Relaxed structures from a DFT study of interstitial H near the interface of amorphous HfO2 on amorphous InGaZnO4

They can include metastable forms and reference structures, such as a clean host or a free molecule. Learned potentials proposed many of the starting structures, and made any amorphous part.

A periodic cell (Ga20HHf40In20O160Zn20, charge -1), relaxed in r2SCAN:
261
Lattice="11 0 0 0 11 0 0 0 26.3517" pbc="T T T"
O 7.861 1.04 0.018
O 6.036 8.356 0.075
In 1.685 9.233 0.227
O 5.145 0.025 0.414
O 4.331 5.675 0.422
H 9.6 4.858 0.505
O 3.395 8.192 0.635
Ga 1.159 4.139 0.798
In 9.544 2.182 0.877
O 9.918 5.676 0.909
Zn 5.229 1.973 0.966
O 0.09 7.876 1.088
O 7.607 9.777 1.463
Zn 6.955 7.546 1.624
O 7.084 5.456 1.744
In 4.79 9.491 1.764
O 0.695 10.249 1.773
In 1.887 0.962 1.872
O 1.67 5.437 1.927
In 9.653 9.571 1.891
Zn 7.265 0.584 2.048
O 0.738 2.743 2.01
O 3.682 2.026 2.195
In 3.584 6.458 2.247
O 6.62 2.403 2.305
Ga 0.582 6.824 2.518
O 8.7 7.574 2.477
O 9.255 0.844 2.603
Ga 8.773 5.608 2.61
O 9.209 3.714 2.673
O 5.302 7.697 2.768
O 3.163 10.35 2.796
Zn 6.099 4.157 2.897
O 1.956 7.83 3.108
O 5.869 10.754 3.352
Zn 3.152 3.263 3.505
O 4.414 4.809 3.491
Ga 1.552 9.596 3.614
Zn 4.246 0.728 3.715
O 10.438 5.989 3.699
Zn 8.135 2.471 3.824
In 0.115 3.896 3.766
O 10.409 9.342 3.939
O 1.239 0.604 4.051
O 7.772 5.985 4.448
In 10.203 0.453 4.596
In 9.154 7.725 4.631
O 1.937 4.058 4.72
In 5.776 7.277 4.757
O 6.739 3.339 4.947
O 3.652 6.88 4.948
Ga 6.839 10.421 4.86
O 7.298 8.694 5.075
O 8.153 0.743 5.196
O 3.705 1.805 5.225
O 10.229 2.662 5.182
O 2.062 9.462 5.46
In 3.653 4.923 5.649
Ga 7.294 4.844 5.838
Zn 5.388 2.243 6.019
In 2.005 0.672 6.088
Ga 3.006 8.057 6.169
O 5.908 0.175 6.275
O 5.704 5.715 6.274
O 10.963 10.809 6.5
O 9.935 7.608 6.555
O 4.774 8.515 6.716
Zn 0.418 8.874 6.836
Ga 10.659 3.12 6.928
Ga 7.74 1.07 7.065
O 0.079 4.83 7.447
O 8.338 4.953 7.358
O 1.85 7.489 7.465
Ga 4.881 10.197 7.463
O 1.01 1.983 7.618
O 3.285 4.546 7.646
Ga 9.758 6.151 7.621
O 9.195 2.243 7.747
O 6.447 2.328 7.653
Zn 5.603 7.021 7.744
O 3.146 10.789 7.701
O 8.451 10.662 8.028
Zn 1.732 5.659 8.149
In 10.386 0.474 8.454
O 7.251 7.306 8.699
In 7.79 3.539 8.901
O 0.596 9.605 8.859
O 5.758 10.46 9.034
Zn 2.028 2.327 9.183
Ga 4.211 4.575 9.313
O 4.538 6.498 9.271
In 7.587 9.245 9.25
Ga 2.388 10.05 9.253
Zn 5.498 1.434 9.416
O 10.293 6.712 9.357
O 3.94 2.702 9.577
O 6.092 4.52 10.046
O 3.654 8.952 9.999
Ga 10.916 8.381 10.089
O 7.17 2.016 10.239
O 2.435 5.429 10.157
O 2.169 0.503 10.311
O 10.063 0.991 10.44
Ga 3.176 7.188 10.549
O 9.028 4.008 10.57
In 6.356 6.635 10.558
O 9.285 9.07 10.619
Ga 9.652 5.722 10.791
O 1.336 2.784 10.973
O 1.414 7.931 11.088
O 6.501 8.804 11.096
Ga 4.935 9.879 11.096
In 8.232 0.63 11.315
O 5.113 0.699 11.327
Zn 0.635 0.623 11.549
In 3.415 1.843 11.583
O 8.199 6.45 11.643
Zn 6.75 3.348 11.691
Ga 1.725 4.431 11.665
O 0.01 5.225 11.925
O 4.567 6.775 11.907
O 3.516 3.919 12.163
In 9.854 3.204 12.387
In 8.579 8.453 12.554
O 0.307 9.966 12.571
O 4.231 9.431 12.769
O 7.911 2.156 12.868
Ga 4.487 5.236 12.881
Ga 1.061 8.331 12.965
O 8.108 10.514 13.039
O 10.778 1.566 13.215
O 6.208 4.532 13.162
O 2.669 1.019 13.34
O 10.397 7.493 13.379
Zn 5.507 8.23 13.438
O 2.014 6.684 13.45
O 1.203 3.926 13.604
Zn 7.781 5.798 13.705
O 7.212 7.627 13.852
Zn 10.228 10.725 13.91
O 9.392 4.578 13.976
Hf 0.218 5.715 14.118
Zn 3.282 10.313 14.143
Hf 1.428 2.121 14.442
Hf 7.429 0.962 14.602
O 4.262 5.497 14.72
O 1.856 8.844 14.741
O 5.662 2.242 15.037
Hf 2.992 7.107 15.256
O 4.705 8.198 15.29
Hf 5.687 4.22 15.367
O 8.97 10.87 15.396
O 0.68 0.308 15.521
O 8.44 2.347 15.706
O 7.348 5.206 15.693
O 6.093 10.815 15.696
O 2.883 2.604 15.836
O 1.648 5.632 15.831
O 0.101 2.785 15.928
O 10.198 6.003 15.911
O 3.362 10.71 16.053
Hf 9.198 4.25 16.177
Hf 4.522 1.252 16.486
Hf 10.014 1.139 16.56
Hf 5.837 9.021 16.729
Hf 1.304 9.717 16.682
O 7.517 8.035 16.897
O 2.405 7.826 17.128
O 10.808 8.241 17.114
O 5.381 4.237 17.306
Hf 0.605 6.395 17.436
Hf 1.763 3.331 17.457
O 10.886 4.32 17.647
O 10.47 10.579 17.814
O 5.091 7.368 17.87
O 5.844 1.433 18.006
O 8.312 4.577 17.954
Hf 6.745 6.072 18.1
Hf 9.037 8.729 18.106
O 3.466 2.248 18.244
O 9.329 1.957 18.293
O 2.245 10.228 18.329
O 2.117 5.115 18.548
O 5.099 9.877 18.495
O 7.954 10.374 18.54
O 1.025 1.95 18.635
Hf 3.542 8.458 18.97
Hf 5.216 3.184 19.115
O 8.116 7.149 19.16
Hf 9.818 3.759 19.287
O 10.583 6.093 19.309
Hf 9.651 0.395 19.62
Hf 2.557 0.807 19.638
Hf 6.298 0.207 19.71
O 5.837 5.253 19.659
O 1.652 7.734 19.658
O 9.97 8.891 19.957
O 6.839 2.465 20.123
O 4.554 1.223 20.34
Hf 1.379 5.731 20.36
O 8.633 4.753 20.537
O 0.497 0.143 20.593
O 4.248 7.539 20.618
O 2.981 9.876 20.585
O 0.424 3.996 20.716
O 9.673 2.177 20.76
O 4.155 3.784 20.754
O 8.088 0.147 20.898
Hf 9.253 6.673 20.881
Hf 0.797 9.087 21.005
O 2.27 1.954 21.338
O 5.975 9.867 21.394
Hf 4.661 5.664 21.551
Hf 7.525 3.485 21.701
O 0.155 6.998 21.733
Hf 0.386 2.184 21.829
O 7.891 7.8 21.828
O 2.537 5.892 21.974
O 6.507 5.155 22.247
Hf 4.177 9.164 22.212
Hf 4.128 2.269 22.277
Hf 7.88 9.756 22.365
O 2.07 8.649 22.578
O 10.052 9.534 22.55
O 4.037 0.148 22.787
O 6.152 2.372 22.828
O 8.957 5.636 22.851
O 5.084 7.315 23.052
O 4.156 4.231 23.183
O 8.672 2.89 23.265
O 0.618 0.786 23.413
Hf 1.513 6.935 23.439
O 0.385 3.355 23.503
Hf 7.195 6.704 23.503
O 8.484 0.097 23.967
O 7.199 8.747 24.07
O 3.227 2.022 24.198
Hf 9.72 4.399 24.273
Hf 10.372 10.424 24.332
O 6.089 0.304 24.53
O 3.954 9.199 24.47
Hf 7.27 1.992 24.589
O 0.043 6.04 24.594
O 2.932 6.282 24.667
Hf 4.085 0.177 24.822
O 5.86 5.764 24.875
O 0.577 8.632 24.855
Hf 1.216 2.046 24.965
Hf 4.1 4.314 25.154
O 8.387 6.367 25.217
Hf 4.543 7.367 25.323
O 5.605 2.982 25.667
O 8.324 3.616 25.657
Hf 7.225 10.017 25.744
O 10.728 0.911 25.843
Hf 10.049 7.319 25.802
O 9.26 9.265 25.837
O 2.44 3.491 26.038
O 10.851 3.516 25.986
O 2.329 0.326 26.051
Zn 6.995 4.955 26.247

A periodic cell (Ga20HHf40In20O160Zn20, charge -1), relaxed in r2SCAN:
261
Lattice="11 0 0 0 11 0 0 0 26.3517" pbc="T T T"
O 7.929 1.124 0.011
Zn 6.37 4.94 0.076
O 6.06 8.379 0.084
H 8.34 3.86 0.247
In 1.736 9.279 0.241
O 5.189 0.073 0.425
O 4.412 5.593 0.4
O 3.454 8.208 0.616
Ga 0.756 4.305 0.696
O 10.254 5.518 0.772
In 9.73 1.905 0.992
Zn 5.224 2.005 1.016
O 0.237 7.88 1.124
O 7.638 9.809 1.469
Zn 6.988 7.516 1.607
O 7.178 5.409 1.734
In 4.853 9.547 1.792
O 0.741 10.254 1.82
In 1.91 0.994 1.918
O 0.686 2.753 1.914
O 1.806 5.325 1.926
In 9.694 9.497 1.892
Zn 7.277 0.602 2.089
O 3.648 2.144 2.18
In 3.669 6.551 2.18
O 6.635 2.413 2.315
Ga 8.995 5.505 2.256
O 8.791 7.465 2.282
Ga 0.712 6.758 2.52
O 9.229 3.622 2.628
O 9.278 0.72 2.677
O 5.363 7.735 2.767
O 3.209 10.417 2.8
Zn 2.975 3.767 2.904
Zn 6.239 4.165 3.035
O 2.057 7.814 3.108
O 4.512 4.891 3.417
O 5.848 10.837 3.374
O 10.462 5.913 3.601
Ga 1.624 9.591 3.598
Zn 4.236 0.908 3.721
In 0.103 3.806 3.786
Zn 8.205 2.446 3.919
O 10.399 9.232 3.932
O 1.226 0.583 4.077
O 7.69 5.982 4.507
In 10.203 0.317 4.644
O 1.989 3.999 4.553
In 9.135 7.591 4.551
In 5.78 7.192 4.765
Ga 6.827 10.386 4.848
O 6.762 3.304 4.981
O 3.665 6.779 4.979
O 7.305 8.659 4.951
O 8.163 0.692 5.214
O 10.178 2.606 5.191
O 3.722 1.727 5.37
O 2.09 9.415 5.44
In 3.671 4.754 5.575
Ga 7.288 4.823 5.891
In 2.026 0.618 6.104
Zn 5.395 2.199 6.079
Ga 3.011 7.987 6.152
O 5.961 0.098 6.324
O 5.667 5.611 6.324
O 9.936 7.524 6.492
O 10.981 10.729 6.524
O 4.778 8.463 6.709
Zn 0.408 8.796 6.819
Ga 10.629 3.06 6.944
Ga 7.73 0.987 7.086
O 0.089 4.775 7.412
O 8.354 4.897 7.392
O 1.84 7.45 7.452
Ga 4.88 10.136 7.477
O 0.99 1.927 7.621
O 3.275 4.48 7.611
Ga 9.775 6.101 7.6
O 6.458 2.267 7.689
Zn 5.577 6.96 7.739
O 3.146 10.721 7.721
O 9.186 2.174 7.768
Zn 1.748 5.61 8.103
O 8.464 10.594 8.05
In 10.391 0.414 8.474
O 7.222 7.265 8.702
In 7.791 3.484 8.922
O 0.591 9.554 8.867
O 5.75 10.407 9.056
Zn 2.027 2.279 9.173
Ga 4.203 4.525 9.28
O 4.519 6.442 9.269
O 10.284 6.673 9.341
In 7.579 9.193 9.268
Ga 2.38 9.995 9.266
Zn 5.496 1.386 9.427
O 3.935 2.656 9.57
O 6.086 4.473 10.042
O 3.651 8.899 10.004
O 2.413 5.387 10.136
Ga 10.909 8.331 10.088
O 2.165 0.458 10.314
O 7.161 1.975 10.271
O 10.054 0.953 10.455
Ga 3.162 7.138 10.543
O 9.045 3.967 10.567
In 6.341 6.587 10.557
O 9.284 9.026 10.63
Ga 9.648 5.688 10.781
O 1.333 2.738 10.969
O 1.408 7.901 11.091
O 6.499 8.764 11.116
Ga 4.928 9.838 11.095
In 8.23 0.592 11.339
O 5.104 0.66 11.336
Zn 0.633 0.61 11.554
In 3.409 1.808 11.579
Ga 1.716 4.393 11.644
O 8.193 6.409 11.637
Zn 6.715 3.304 11.704
O 0.012 5.206 11.918
O 4.555 6.741 11.9
O 3.51 3.89 12.149
In 9.843 3.182 12.394
In 8.573 8.422 12.56
O 0.315 9.966 12.59
O 4.218 9.401 12.771
O 7.905 2.135 12.889
Ga 4.466 5.209 12.881
Ga 1.064 8.33 12.964
O 8.13 10.49 13.073
O 10.782 1.561 13.232
O 6.188 4.503 13.16
O 2.681 1.011 13.356
O 10.401 7.481 13.364
Zn 5.502 8.203 13.433
O 2.017 6.693 13.46
O 1.22 3.922 13.598
Zn 7.772 5.767 13.673
O 7.204 7.596 13.848
Zn 10.221 10.719 13.922
O 9.399 4.568 13.97
Hf 0.227 5.709 14.102
Zn 3.295 10.305 14.151
Hf 1.438 2.122 14.444
Hf 7.444 0.971 14.631
O 4.255 5.501 14.717
O 1.855 8.852 14.753
O 5.673 2.255 15.071
Hf 2.989 7.116 15.262
O 4.704 8.203 15.292
Hf 5.682 4.234 15.377
O 8.987 10.888 15.429
O 0.689 0.324 15.544
O 8.456 2.36 15.727
O 7.35 5.21 15.662
O 6.102 10.837 15.719
O 2.895 2.612 15.842
O 1.652 5.633 15.836
O 0.12 2.805 15.931
O 10.202 6.024 15.889
O 3.388 10.708 16.064
Hf 9.194 4.276 16.165
Hf 4.524 1.269 16.51
Hf 10.033 1.168 16.584
Hf 5.812 9.05 16.734
Hf 1.305 9.729 16.689
O 7.502 8.082 16.904
O 2.393 7.845 17.134
O 10.794 8.272 17.112
O 5.394 4.288 17.321
Hf 1.762 3.364 17.448
Hf 0.59 6.417 17.42
O 10.874 4.347 17.64
O 10.455 10.61 17.849
O 8.302 4.628 17.934
O 5.072 7.411 17.88
O 5.853 1.479 18.032
Hf 6.733 6.118 18.105
Hf 9.03 8.781 18.109
O 9.328 1.998 18.317
O 3.469 2.288 18.255
O 2.239 10.266 18.333
O 2.107 5.15 18.538
O 5.096 9.926 18.511
O 1.022 1.976 18.62
O 7.951 10.423 18.578
Hf 3.528 8.507 18.975
Hf 5.223 3.231 19.131
O 8.107 7.195 19.157
Hf 9.796 3.811 19.283
O 10.581 6.126 19.298
Hf 9.629 0.452 19.644
Hf 2.541 0.854 19.645
Hf 6.291 0.256 19.732
O 5.817 5.323 19.666
O 1.65 7.775 19.675
O 9.964 8.887 19.961
O 6.832 2.527 20.172
Hf 1.383 5.769 20.347
O 4.545 1.273 20.359
O 8.584 4.804 20.493
O 0.47 0.187 20.595
O 4.252 7.608 20.617
O 2.97 9.937 20.595
O 4.139 3.839 20.745
O 0.415 4.035 20.689
O 9.618 2.257 20.817
O 8.085 0.183 20.937
Hf 9.257 6.707 20.857
Hf 0.771 9.131 21.014
O 2.252 1.997 21.354
O 5.969 9.92 21.428
Hf 4.679 5.729 21.533
O 0.158 7.009 21.741
Hf 0.365 2.259 21.847
Hf 7.574 3.531 21.754
O 7.909 7.821 21.84
O 2.554 5.939 21.955
Hf 4.166 9.232 22.211
Hf 4.112 2.333 22.272
O 6.506 5.191 22.251
Hf 7.881 9.772 22.383
O 10.083 9.521 22.529
O 2.064 8.696 22.583
O 4.004 0.239 22.823
O 6.131 2.427 22.847
O 8.964 5.574 22.793
O 5.045 7.386 23.032
O 4.125 4.284 23.157
O 0.565 0.816 23.416
O 8.609 2.938 23.424
Hf 1.535 6.962 23.413
O 0.36 3.406 23.494
Hf 7.257 6.711 23.517
O 8.507 0.023 24.008
O 7.179 8.751 24.085
O 3.223 2.149 24.276
Hf 10.393 10.365 24.337
Hf 9.687 4.5 24.354
O 6.114 0.333 24.54
O 3.973 9.274 24.467
Hf 7.168 2.054 24.645
O 0.127 6.005 24.578
O 2.955 6.309 24.687
Hf 4.102 0.247 24.848
O 5.893 5.883 24.822
O 0.625 8.599 24.871
Hf 1.146 2.029 24.971
Hf 3.856 4.316 25.093
O 8.539 6.406 25.131
Hf 4.593 7.438 25.237
O 5.493 3.049 25.696
O 8.047 3.848 25.679
Hf 7.281 10.023 25.75
O 10.838 0.696 25.901
O 10.596 3.24 25.889
O 2.115 3.706 25.929
Hf 10.172 7.275 25.854
O 9.3 9.214 25.873
O 2.389 0.368 26.081

A periodic cell (Ga20HHf40In20O160Zn20, charge +1), relaxed in r2SCAN:
261
Lattice="11 0 0 0 11 0 0 0 26.3517" pbc="T T T"
O 7.93 1.141 0.056
Zn 6.386 4.931 0.075
O 6.05 8.391 0.116
H 8.377 3.856 0.206
In 1.727 9.298 0.243
O 4.417 5.592 0.444
O 5.208 0.086 0.465
O 3.439 8.219 0.645
Ga 0.76 4.314 0.703
O 10.284 5.549 0.83
In 9.742 1.904 1.002
Zn 5.224 2.023 1.017
O 0.208 7.916 1.149
O 7.653 9.8 1.5
Zn 6.985 7.511 1.612
O 7.174 5.401 1.752
In 4.848 9.545 1.8
In 1.923 1.003 1.913
O 0.695 2.763 1.942
In 9.698 9.492 1.899
O 0.744 10.27 1.856
O 1.806 5.326 1.956
Zn 7.257 0.602 2.063
O 3.652 2.156 2.202
In 3.653 6.566 2.187
Ga 8.992 5.505 2.271
O 8.772 7.454 2.337
O 6.609 2.407 2.375
Ga 0.686 6.758 2.514
O 9.26 0.763 2.71
O 9.225 3.634 2.659
O 5.356 7.73 2.785
O 3.216 10.429 2.823
Zn 2.959 3.78 2.895
Zn 6.219 4.177 3.034
O 2.03 7.811 3.124
O 5.853 10.834 3.391
O 4.5 4.881 3.474
O 10.463 5.912 3.632
Ga 1.632 9.599 3.594
Zn 4.252 0.923 3.72
In 0.097 3.813 3.792
Zn 8.169 2.427 3.887
O 10.366 9.25 3.952
O 1.232 0.603 4.099
O 7.672 5.982 4.548
In 10.206 0.336 4.643
O 1.984 3.994 4.565
In 9.122 7.592 4.557
In 5.78 7.187 4.77
Ga 6.834 10.38 4.852
O 6.762 3.291 5.013
O 3.667 6.81 4.972
O 7.293 8.652 4.984
O 8.169 0.682 5.236
O 10.194 2.614 5.205
O 3.74 1.741 5.38
O 2.088 9.43 5.441
In 3.631 4.801 5.569
Ga 7.266 4.813 5.915
In 2.034 0.619 6.101
Zn 5.419 2.163 6.083
Ga 3.006 8.007 6.152
O 5.964 0.092 6.329
O 5.638 5.598 6.327
O 9.924 7.512 6.496
O 10.979 10.726 6.521
O 4.772 8.463 6.718
Zn 0.397 8.788 6.809
Ga 10.633 3.052 6.954
Ga 7.735 0.975 7.1
O 0.078 4.767 7.427
O 8.345 4.885 7.404
O 1.826 7.434 7.422
Ga 4.88 10.135 7.482
O 1.003 1.922 7.606
O 3.27 4.484 7.586
Ga 9.765 6.094 7.608
O 6.471 2.259 7.695
Zn 5.561 6.955 7.742
O 3.144 10.718 7.713
O 9.194 2.161 7.773
Zn 1.738 5.61 8.118
O 8.463 10.582 8.06
In 10.398 0.391 8.461
O 7.205 7.26 8.693
O 0.592 9.537 8.849
In 7.801 3.463 8.937
O 5.758 10.415 9.046
Zn 2.022 2.271 9.169
Ga 4.199 4.523 9.272
O 4.509 6.428 9.262
O 10.265 6.677 9.34
In 7.563 9.185 9.265
Ga 2.375 9.992 9.266
Zn 5.496 1.387 9.447
O 3.934 2.665 9.55
O 6.097 4.466 10.016
O 3.651 8.897 9.988
O 2.393 5.393 10.111
Ga 10.897 8.338 10.09
O 2.149 0.464 10.291
O 7.173 1.951 10.278
O 10.086 0.935 10.422
Ga 3.153 7.138 10.543
O 9.032 3.967 10.582
In 6.329 6.585 10.562
O 9.27 9.037 10.61
Ga 9.632 5.693 10.787
O 1.34 2.75 10.95
O 1.401 7.911 11.077
O 6.485 8.769 11.093
Ga 4.916 9.836 11.104
O 5.061 0.663 11.314
In 8.302 0.64 11.369
Zn 0.646 0.611 11.57
In 3.388 1.829 11.579
Ga 1.703 4.404 11.64
O 8.18 6.429 11.623
Zn 6.741 3.324 11.707
O 0.002 5.215 11.909
O 4.542 6.742 11.879
O 3.498 3.913 12.13
In 9.859 3.223 12.44
In 8.576 8.441 12.558
O 0.274 9.952 12.568
O 4.212 9.403 12.775
O 7.92 2.164 12.889
Ga 4.457 5.223 12.886
Ga 1.056 8.332 12.965
O 8.083 10.499 13.041
O 6.182 4.524 13.142
O 10.772 1.556 13.203
O 2.642 1.006 13.331
O 2.011 6.695 13.446
O 10.389 7.482 13.351
Zn 5.506 8.238 13.469
O 1.183 3.915 13.586
Zn 7.757 5.785 13.697
O 7.205 7.616 13.839
O 9.386 4.598 13.978
Zn 10.256 10.718 13.954
Hf 0.223 5.723 14.117
Zn 3.284 10.315 14.155
Hf 1.428 2.121 14.46
Hf 7.425 0.979 14.631
O 4.251 5.517 14.713
O 1.843 8.86 14.739
O 5.657 2.265 15.066
Hf 2.984 7.134 15.262
O 4.7 8.22 15.306
Hf 5.669 4.243 15.39
O 8.97 10.893 15.407
O 0.665 0.322 15.527
O 8.434 2.367 15.727
O 7.34 5.215 15.665
O 6.09 10.845 15.723
O 2.88 2.621 15.839
O 1.643 5.653 15.828
O 0.098 2.803 15.929
O 10.194 6.031 15.897
O 3.36 10.73 16.06
Hf 9.184 4.283 16.181
Hf 4.519 1.274 16.517
Hf 10.005 1.172 16.583
Hf 1.299 9.739 16.702
Hf 5.818 9.057 16.755
O 7.503 8.082 16.915
O 2.39 7.859 17.132
O 10.792 8.277 17.123
O 5.381 4.295 17.327
Hf 0.587 6.423 17.428
Hf 1.756 3.366 17.462
O 10.871 4.352 17.642
O 10.454 10.619 17.846
O 8.297 4.639 17.947
O 5.072 7.421 17.892
O 5.848 1.486 18.038
Hf 6.731 6.127 18.123
Hf 9.03 8.783 18.122
O 9.323 2.011 18.315
O 3.463 2.29 18.256
O 2.235 10.273 18.344
O 2.104 5.154 18.542
O 5.09 9.937 18.519
O 1.017 1.989 18.645
O 7.95 10.43 18.58
Hf 3.53 8.511 18.987
Hf 5.213 3.235 19.138
O 8.103 7.203 19.174
Hf 9.8 3.823 19.295
O 10.582 6.126 19.31
Hf 9.629 0.463 19.646
Hf 6.29 0.265 19.738
Hf 2.539 0.859 19.657
O 5.817 5.323 19.681
O 1.653 7.779 19.682
O 9.967 8.885 19.975
O 6.824 2.526 20.178
O 4.54 1.281 20.369
Hf 1.384 5.771 20.357
O 8.593 4.814 20.517
O 0.465 0.192 20.61
O 4.255 7.617 20.634
O 2.965 9.941 20.609
O 0.417 4.04 20.711
O 9.621 2.261 20.81
O 4.138 3.844 20.76
O 8.088 0.186 20.942
Hf 9.256 6.728 20.87
Hf 0.779 9.133 21.021
O 2.251 1.997 21.373
O 5.965 9.934 21.444
Hf 4.682 5.733 21.543
Hf 7.562 3.537 21.748
O 0.163 7.02 21.754
Hf 0.362 2.258 21.85
O 7.898 7.835 21.858
O 2.558 5.942 21.968
Hf 4.164 9.239 22.223
Hf 4.11 2.339 22.282
O 6.508 5.2 22.271
Hf 7.871 9.786 22.393
O 2.065 8.702 22.6
O 10.063 9.532 22.555
O 4.005 0.247 22.844
O 8.968 5.611 22.818
O 6.136 2.426 22.871
O 5.044 7.4 23.057
O 4.128 4.286 23.174
O 0.564 0.824 23.437
O 8.63 2.937 23.397
Hf 1.542 6.963 23.418
O 0.367 3.409 23.512
Hf 7.253 6.723 23.535
O 8.498 0.068 24.034
O 7.184 8.765 24.112
O 3.222 2.155 24.301
Hf 9.699 4.499 24.327
Hf 10.388 10.38 24.345
O 3.964 9.284 24.498
O 6.114 0.332 24.571
Hf 7.207 2.033 24.626
O 0.133 6.008 24.598
O 2.956 6.313 24.715
O 5.883 5.891 24.845
Hf 4.108 0.257 24.862
O 0.623 8.614 24.888
Hf 1.151 2.046 24.979
Hf 3.869 4.317 25.108
O 8.533 6.426 25.168
Hf 4.583 7.446 25.249
O 8.054 3.853 25.649
O 5.503 3.058 25.721
Hf 7.282 10.022 25.77
O 10.855 0.709 25.931
O 10.591 3.26 25.916
Hf 10.174 7.282 25.855
O 9.302 9.233 25.895
O 2.125 3.708 25.959
O 2.403 0.372 26.123
